Relaxed structures: amorphous Sn49In37Si14 oxide

A learned potential made each cell by melting and quenching, and DFT then relaxed it at 0 K.

A cell of the glass, with its volume free (In14O67Si5Sn18), relaxed in r2SCAN+rVV10:
104
Lattice="11.1758 0 0 0 11.1758 0 0 0 11.1758" pbc="T T T"
O 10.582 5.921 0.125
O 2.173 5.109 0.208
O 6.551 9.942 0.196
Sn 3.166 8.903 0.498
O 1.792 10.339 0.496
O 9.458 8.154 0.56
Sn 9.02 2.197 0.653
O 7.449 6.68 0.967
O 5.133 1.611 1.135
O 4.68 4.917 1.168
In 3.13 0.948 1.342
In 8.286 9.776 1.291
O 10.253 10.715 1.261
O 10.898 2.817 1.407
Sn 6.655 4.966 1.451
O 8.023 0.73 1.618
O 7.652 3.297 1.781
Sn 10.694 7.046 1.797
O 4.055 10.164 1.788
O 2.997 7.484 1.864
Sn 2.87 5.43 2.082
O 1.245 0.885 2.417
O 0.511 8.645 2.521
Sn 6.512 1.666 2.612
O 2.534 3.509 2.719
O 1.007 5.957 2.795
Sn 0.055 10.567 2.984
O 9.485 6.258 3.14
Sn 0.772 2.684 3.153
O 8.388 9.055 3.326
O 3.701 1.045 3.458
O 5.375 3.171 3.526
O 6.809 5.351 3.455
O 6.454 10.945 3.581
In 2.027 7.742 3.838
Sn 4.506 10.507 3.772
In 7.715 7.162 3.92
O 3.554 5.938 3.993
O 9.754 0.359 4.078
O 10.373 3.355 4.088
O 7.64 2.146 4.201
In 3.605 2.778 4.576
O 3.6 8.975 4.591
O 0.948 10.173 4.684
O 5.707 7.432 4.759
Sn 6.734 3.837 4.905
In 10.059 5.335 4.927
Sn 8.265 10.296 4.927
O 1.535 2.179 5.007
Si 4.586 6.272 5.193
Sn 9.338 2.076 5.296
O 0.631 7.651 5.341
O 8.648 6.666 5.72
O 8.532 3.937 5.792
Si 0.297 9.181 5.798
O 5.46 5.088 5.89
O 4.954 10.796 5.861
O 9.836 9.359 5.993
O 5.511 2.543 6.216
O 2.961 4.009 6.174
Sn 5.098 8.826 6.16
O 8.213 0.625 6.284
O 7.178 9.127 6.251
O 0.238 4.818 6.398
O 3.799 7.039 6.418
Sn 1.281 3.046 6.849
O 10.63 2.023 6.887
In 6.278 0.824 7.056
O 1.067 9.646 7.172
In 8.773 7.879 7.335
In 4.514 3.889 7.524
O 10.927 7.632 7.928
O 4.813 8.588 8.082
O 2.854 2.287 8.153
O 7.702 2.995 8.243
Sn 0.086 5.666 8.2
Si 0.666 8.863 8.534
O 1.99 5.812 8.587
Sn 3.457 7.151 8.63
In 9.703 2.48 8.719
O 9.343 5.771 8.725
O 0.421 3.674 8.791
O 6.366 10.956 8.78
O 4.542 5.476 8.929
O 7.826 7.853 9.202
O 2.017 8.458 9.348
O 1.173 0.794 9.4
O 5.313 3.036 9.378
Si 2.646 1.423 9.548
O 10.757 9.553 9.487
Si 6.942 3.347 9.629
In 6.148 8.962 9.619
O 3.782 0.374 10.062
O 9.761 1.01 10.284
O 7.077 4.771 10.437
O 9.554 3.622 10.507
In 3.881 4.24 10.521
Sn 8.688 6.496 10.519
O 4.365 7.915 10.471
In 5.839 0.639 10.603
O 7.315 2.11 10.617
Sn 0.097 10.951 10.719
O 2.587 2.478 10.866
In 0.422 4.035 10.997

A cell of the glass, with its volume free (In12O62Si5Sn17), relaxed in r2SCAN+rVV10:
96
Lattice="10.7216 0 0 0 10.7216 0 0 0 10.7216" pbc="T T T"
O 3.504 0.497 0.138
O 10.599 0.428 0.547
O 8.831 5.523 0.548
O 1.27 5.73 0.557
O 8.597 2.458 0.755
O 4.637 6.211 0.821
O 6.982 7.576 0.839
O 6.135 1.67 0.869
In 1.813 10.192 0.922
In 5.032 8.316 0.968
Si 6.893 0.202 1.132
Sn 9.438 9.501 1.125
O 3.999 3.357 1.485
O 3.034 8.488 1.623
O 10.705 3.447 1.712
O 6.843 4.376 1.71
O 5.555 10.194 1.681
Sn 4.168 1.394 1.799
Sn 7.873 6.356 2.197
O 8.115 10.687 2.199
Sn 4.92 4.911 2.351
O 2.397 0.768 2.532
In 1.324 4.784 2.517
O 0.252 9.522 2.471
Sn 8.954 3.146 2.638
O 8.882 7.979 2.795
O 3.183 5.625 3.077
O 0.819 6.769 3.231
O 6.097 6.437 3.274
Sn 2.673 7.547 3.346
O 8.88 4.988 3.462
O 9.873 1.658 3.641
O 5.028 1.365 3.655
In 0.932 0.447 3.903
O 7.461 2.359 3.893
O 5.352 4.039 4.091
Sn 10.429 8.226 4.087
O 1.323 3.618 4.229
Si 5.867 2.58 4.333
O 4.309 8.197 4.347
O 1.712 9.101 4.462
Sn 8.507 0.653 4.703
O 9.98 10.024 5.017
O 7.013 10.125 4.984
Sn 5.571 6.855 5.244
In 8.878 5.371 5.521
Si 0.973 3.131 5.684
O 2.505 6.912 5.741
O 7.477 6.97 5.661
O 10.037 7.113 5.711
O 0.854 1.485 5.782
Sn 5.471 0.15 5.879
O 5.801 2.177 5.926
O 3.562 10.714 6.008
Sn 2.955 8.82 6.08
O 10.252 3.792 6.203
O 4.945 5.313 6.398
O 8.59 1.376 6.63
O 5.048 8.362 6.714
O 2.048 3.595 6.837
O 7.721 4.259 6.876
In 2.987 5.598 7.171
In 8.671 7.924 7.169
O 0.9 8.955 7.232
In 0.187 0.194 7.385
In 5.758 3.716 7.604
Sn 9.095 3.153 7.789
O 6.026 10.682 7.809
O 9.12 9.754 7.921
O 3.136 8.898 8.137
O 2.04 0.791 8.299
O 6.818 7.746 8.353
Si 5.193 8.04 8.373
Sn 7.854 0.407 8.519
O 4.491 2.182 8.473
O 9.178 6.362 8.496
Si 1.612 8.447 8.628
Sn 2.55 2.678 8.664
O 4.331 6.722 8.711
O 9.875 1.494 8.798
O 1.459 6.797 8.786
In 4.059 0.092 8.904
O 7.38 2.372 8.891
O 3.29 4.491 8.881
O 10.106 4.02 9.365
O 6.351 4.706 9.483
O 5.059 9.055 9.682
In 7.47 6.497 9.83
O 1.285 9.122 9.999
Sn 10.436 6.141 10.074
In 3.075 5.952 10.28
O 1.713 2.723 10.429
O 7.667 10.461 10.465
O 9.605 8 10.594
Sn 10.537 2.366 10.653
Sn 6.95 3.305 10.714

A cell of the glass, with its volume free (In14O65Si5Sn17), relaxed in r2SCAN+rVV10:
101
Lattice="10.9279 0 0 0 10.9279 0 0 0 10.9279" pbc="T T T"
O 1.949 1.052 0.112
O 8.666 5.689 0.19
Si 3.159 7.803 0.372
O 2.493 9.235 0.394
Si 6.174 0.338 0.46
O 4.619 0.836 0.53
O 4.742 7.654 0.784
O 10.61 7.493 0.901
O 7.063 1.485 1.219
O 6.31 5.309 1.313
O 6.151 9.856 1.301
O 10.7 2.66 1.513
Sn 5.993 3.193 1.645
O 4.032 3.949 1.638
O 2.596 6.813 1.605
Sn 9.556 9.016 1.619
In 2.079 10.752 1.757
In 9.063 1.223 2.093
Sn 8.188 5.702 2.143
O 7.887 7.709 2.124
In 4.552 6.11 2.195
O 10.908 10.526 2.216
O 7.883 3.698 2.388
O 10.225 5.219 2.364
Si 0.09 3.814 2.605
In 0.896 6.59 2.683
O 8.388 10.226 2.675
O 1.603 4.35 2.83
O 5.125 2.284 3.21
Sn 6.78 9.117 3.263
O 2.243 1.555 3.387
Sn 3.329 3.308 3.417
O 10.479 8.146 3.394
O 2.347 9.598 3.552
O 5.522 7.531 3.682
O 8.013 1.572 3.936
O 10.436 3.115 3.952
O 4.32 5.155 4.031
O 5.501 10.486 4.006
O 8.381 5.779 4.187
In 0.448 9.934 4.35
In 8.432 3.582 4.481
Sn 6.189 1.383 4.707
O 0.623 6.246 4.843
In 3.523 10.589 4.941
Sn 9.543 7.266 4.967
O 8.056 8.803 4.959
O 10.123 0.511 5.105
In 0.866 2.009 5.146
O 6.431 3.306 5.349
O 2.647 3.483 5.367
Sn 5.144 6.49 5.37
O 4.383 1.453 5.662
O 1.72 0.287 5.976
O 10.473 8.931 6.054
Sn 1.695 5.194 6.237
Sn 8.829 10.398 6.239
O 6.891 0.207 6.27
O 6.57 5.49 6.336
O 3.364 6.599 6.294
O 8.46 3.29 6.549
O 0.313 3.557 6.529
O 9.401 6.754 6.848
O 5.844 7.845 6.79
O 4.068 9.796 6.768
Si 6.888 3.931 6.922
Sn 3.854 2.743 7.069
Sn 5.938 9.811 7.475
O 5.626 3.258 7.741
O 8.985 0.899 7.804
Sn 9.907 2.752 7.824
O 2.878 4.34 7.774
O 1.015 6.23 7.809
In 7.589 6.838 7.777
Sn 10.889 7.977 7.907
O 1.82 8.824 7.95
O 7.942 9.327 7.888
In 3.678 7.95 7.968
In 1.626 10.857 8.092
O 7.659 4.626 8.31
O 3.452 1.396 8.524
O 0.615 1.649 8.562
O 10.564 9.827 8.7
O 5.067 9.139 9.14
O 9.734 7.128 9.306
In 1.951 5.258 9.461
O 6.479 6.793 9.496
Sn 8.861 10.61 9.478
O 9.896 3.412 9.65
O 6.829 0.102 9.901
O 3.047 7 9.851
In 6.789 4.862 10.106
Sn 3.629 2.17 10.399
O 2.127 3.452 10.415
Sn 0.339 2.216 10.527
O 5.516 3.227 10.551
Si 10.1 6.384 10.68
In 6.422 8.45 10.674
O 0.42 5.407 10.754
O 8.509 9.126 10.806
O 9.731 0.809 10.918

A cell of the glass, with its volume free (In12O62Si5Sn17), relaxed in r2SCAN+rVV10:
96
Lattice="10.6098 0 0 0 10.6098 0 0 0 10.6098" pbc="T T T"
O 10.47 7.302 0.5
O 9.565 9.981 0.477
O 6.888 0.433 0.631
In 9.256 4.25 0.605
O 3.327 1.798 0.917
O 2.752 5.694 1.016
O 5.544 5.87 1.049
O 4.284 9.173 1.003
O 6.468 2.923 1.226
In 10.327 1.127 1.544
O 0.381 4.979 1.668
O 8.517 5.921 1.844
In 3.257 7.601 1.807
O 7.106 8.618 1.818
O 9.109 2.759 2.001
O 1.595 10.602 2.047
In 5.495 10.367 2.14
Si 2.623 1.26 2.288
Sn 2.156 4.351 2.495
Sn 6.689 6.428 2.5
Sn 10.274 6.775 2.525
O 1.556 2.415 2.739
O 1.44 7.822 2.779
Sn 7.323 2.737 3.008
O 3.933 3.772 2.995
O 3.869 0.751 3.185
O 4.666 6.838 3.214
O 7.213 0.644 3.284
O 9.615 8.502 3.328
O 9.928 0.489 3.572
O 6.804 4.668 3.684
Sn 7.864 9.329 3.746
In 0.869 9.57 3.837
O 1.797 5.496 4.073
O 5.71 9.465 4.122
O 7.16 7.329 4.271
O 9.83 5.826 4.416
O 5.713 2.263 4.618
O 8.433 2.746 4.702
In 4.763 4.177 4.74
Sn 5.017 7.711 4.922
O 3.244 9.166 4.931
O 0.555 3.483 4.961
Si 0.561 5.092 5.049
Sn 10.281 1.779 5.083
In 4.368 0.415 5.187
O 1.204 0.524 5.451
In 7.871 5.659 5.485
O 0.866 8.408 5.738
O 8.251 9.621 5.713
Sn 7.219 1.539 5.828
O 5.571 5.737 5.863
O 3.186 6.949 6.06
Si 2.439 8.406 6.178
O 6.003 0.171 6.564
O 0.792 5.483 6.594
O 9.055 1.296 6.682
O 3.561 4.14 6.741
O 3.675 1.485 6.846
O 5.367 8.081 6.808
O 8.219 7.297 7.011
In 9.86 8.946 6.984
O 8.836 4.706 7.101
O 6.685 2.856 7.214
Sn 6.883 9.152 7.397
In 1.829 0.651 7.493
Sn 4.226 6.046 7.536
O 2.782 9.178 7.546
O 0.527 2.5 7.611
Sn 1.65 4.099 7.749
Sn 4.788 2.792 7.999
In 8.906 2.863 8.091
O 0.301 10.175 8.348
Sn 9.078 6.173 8.517
O 8.423 9.662 8.547
O 5.313 4.696 8.62
O 10.555 7.533 8.558
O 2.481 5.671 8.672
O 2.892 2.94 9.105
O 4.7 7.131 9.169
O 5.961 9.512 9.205
O 10.592 4.866 9.445
O 2.67 0.357 9.479
In 3.921 9.171 9.47
O 5.545 1.897 9.57
O 7.941 4.862 9.656
O 7.711 7.359 9.794
Sn 6.214 5.966 9.881
O 8.301 2.256 9.957
Sn 0.332 9.026 9.971
Si 2.388 1.792 10.194
Sn 1.365 6.186 10.256
O 2.146 8.159 10.274
Sn 7.634 9.315 10.442
Si 6.797 1.943 10.565
O 0.837 2.03 10.596

A cell of the glass, with its volume free (In14O67Si5Sn18), relaxed in r2SCAN+rVV10:
104
Lattice="10.9517 0 0 0 10.9517 0 0 0 10.9517" pbc="T T T"
O 2.371 0.531 0.274
O 9.572 8.946 0.312
Sn 8.121 1.384 0.506
Sn 5.227 2.835 0.517
Sn 10.46 7.152 0.582
O 5.691 4.759 0.699
O 10.856 5.159 0.686
O 1.06 2.87 0.795
Sn 4.15 10.325 0.849
O 8.661 3.167 1.228
Sn 2.885 7.298 1.215
O 8.623 6.592 1.386
In 7.766 9.098 1.389
O 2.808 9.172 1.624
Sn 10.443 3.62 1.894
O 5.781 9.76 1.949
Sn 2.263 1.787 2.003
O 6.483 2.005 2.004
O 3.823 3.05 1.956
O 8.321 0.089 2.054
O 2.46 5.522 2.051
O 4.674 6.996 2.167
O 0.632 7.798 2.187
In 4.681 4.976 2.601
O 3.855 0.436 2.703
O 1.2 0.71 3.222
O 7.427 8.062 3.226
O 9.874 9.648 3.161
O 9.539 1.784 3.309
O 6.654 4.953 3.345
In 5.906 0.484 3.448
O 9.395 4.584 3.355
Sn 8.236 6.226 3.351
In 7.708 3.123 3.487
O 0.851 3.377 3.468
Si 10.892 8.459 3.493
Si 9.252 0.159 3.633
In 5.394 8.286 3.571
In 1.741 5.135 4.022
O 10.101 7.141 4.087
O 3.366 8.584 4.302
In 2.507 10.525 4.3
O 3.732 4.366 4.356
O 7.819 10.912 4.489
O 0.863 8.964 4.711
O 6.138 2.143 4.769
O 5.571 9.826 5.04
In 10.457 2.555 5.095
O 10.182 0.337 5.198
O 8.05 6.389 5.346
O 3.499 1.381 5.427
O 8.522 3.149 5.504
O 5.377 6.95 5.477
Sn 4.609 3.092 5.567
O 0.04 5.093 5.757
O 2.322 6.069 5.84
Sn 3.568 7.569 5.947
Sn 9.923 6.798 6.108
Sn 7.263 9.678 6.068
O 9.09 8.781 6.205
Sn 10.872 9.813 6.443
O 1.754 10.62 6.438
O 0.936 2.741 6.572
O 5.891 4.33 6.645
Sn 6.742 6.163 6.804
In 7.509 2.203 6.972
Sn 2.387 1.457 7.09
O 3.24 3.466 7.132
Sn 1.399 4.654 7.199
O 0.401 7.874 7.215
O 7.07 0.099 7.494
O 8.801 5.849 7.551
O 6.847 8.225 7.625
O 3.761 8.142 7.787
O 9.356 1.979 7.95
O 5.547 2.169 7.888
O 9.969 10.36 8.296
In 4.659 4.192 8.543
O 3.287 0.753 8.709
O 0.015 4.675 8.742
O 2.471 5.538 8.65
O 5.826 5.985 8.667
Si 10.136 0.987 8.92
O 0.865 1.173 8.89
In 1.992 7.71 8.908
Si 9.532 5.421 8.968
Sn 5.881 0.586 9.193
Sn 5.335 7.932 9.223
In 8.65 9.009 9.373
O 1.647 9.636 9.488
O 9.761 6.95 9.584
Si 2.026 0.214 9.659
O 8.429 4.602 9.762
O 4.886 9.794 9.779
O 6.803 2.303 10.167
O 3.662 3.588 10.224
O 7.451 10.627 10.292
O 3.842 7.305 10.375
O 9.826 1.07 10.485
O 6.994 7.836 10.453
In 1.741 4.612 10.615
O 1.389 6.956 10.76
O 4.881 0.974 10.947
In 7.28 5.763 10.932

A cell of the glass, with its volume free (In14O67Si5Sn18), relaxed in r2SCAN+rVV10:
104
Lattice="11.0398 0 0 0 11.0398 0 0 0 11.0398" pbc="T T T"
O 7.123 2.26 0.171
O 9.01 4.429 0.413
O 0.547 10.93 0.447
Sn 5.234 8.5 0.462
In 3.447 0.169 0.558
O 6.436 5.308 0.653
O 0.786 8.216 0.828
O 0.008 2.725 0.876
Sn 5.538 3.361 0.934
O 6.662 9.95 1.18
Sn 2.001 3.04 1.426
O 9.024 10.898 1.384
O 8.201 7.208 1.463
O 0 5.865 1.646
O 4.945 1.297 1.663
O 3.849 9.488 1.718
O 3.792 3.797 1.988
In 10.693 0.838 2.082
Sn 10.089 4.187 2.158
In 8.511 9.099 2.177
O 5.459 7.537 2.313
O 1.754 1.292 2.505
Sn 6.859 6.011 2.526
O 6.393 4.006 2.731
Sn 0.783 7.347 2.716
Sn 6.015 0.045 2.824
O 2.685 6.663 2.796
O 1.162 3.948 3.088
O 9.88 2.547 3.256
O 8.779 5.303 3.294
O 10.07 8.196 3.324
Sn 3.636 8.4 3.401
O 7.086 1.525 3.66
In 3.098 4.769 3.772
O 1.643 8.88 3.799
O 7.383 9.83 3.769
O 4.81 10.102 4.139
O 10.574 0.314 4.202
O 7.219 7.032 4.295
In 1.039 2.08 4.41
Sn 6.15 3.129 4.478
O 0.163 6.151 4.489
Sn 9.182 6.771 4.735
O 2.966 2.784 4.787
In 8.999 1.715 4.936
O 4.937 4.66 4.876
Sn 6.184 8.679 4.913
O 4.505 7.624 5.034
In 11.037 9.451 5.007
O 7.796 3.461 5.55
O 2.519 5.838 5.606
O 9.128 8.711 5.602
O 5.462 1.808 5.834
Si 0.972 6.178 5.935
O 1.824 0.669 5.983
O 10.839 2.688 6.103
O 8.041 0.553 6.355
Sn 3.512 1.717 6.37
O 9.043 5.977 6.517
O 0.514 7.637 6.482
In 4.237 5.341 6.734
O 6.549 9.218 6.778
O 10.688 10.429 6.933
O 0.522 5.089 7.038
O 6.215 5.889 7.105
Sn 7.814 4.606 7.23
Sn 8.574 9.856 7.205
O 2.17 9.537 7.281
Si 1.212 10.821 7.292
Sn 6.447 1.097 7.535
O 3.535 3.317 7.508
Si 11.011 3.618 7.45
O 4.501 0.549 7.762
O 9.521 3.705 8.119
O 7.053 2.836 8.224
In 6.485 7.641 8.219
In 10.649 7.683 8.344
O 4.296 7.864 8.342
O 8.597 8.245 8.325
O 1.5 0.671 8.57
O 0.945 3.219 8.718
In 3.644 9.877 8.656
O 3.617 5.449 8.758
O 7.392 10.828 8.77
O 7.621 5.051 9.233
O 1.734 7.136 9.233
Sn 2.984 3.573 9.435
Si 3.361 6.944 9.356
O 10.887 9.315 9.577
O 9.341 1.481 9.904
Sn 8.354 3.216 9.896
O 9.995 6.455 9.897
In 0.368 1.521 10.044
O 4.759 3.206 10.187
O 6.731 7.722 10.271
O 4.94 10.176 10.298
O 2.418 9.735 10.377
Sn 8.137 6.247 10.744
In 7.731 0.241 10.801
O 2.466 1.899 10.789
In 0.781 6.164 10.812
Si 0.869 9.483 10.796
O 3.86 7.174 10.862
O 2.011 4.513 10.962
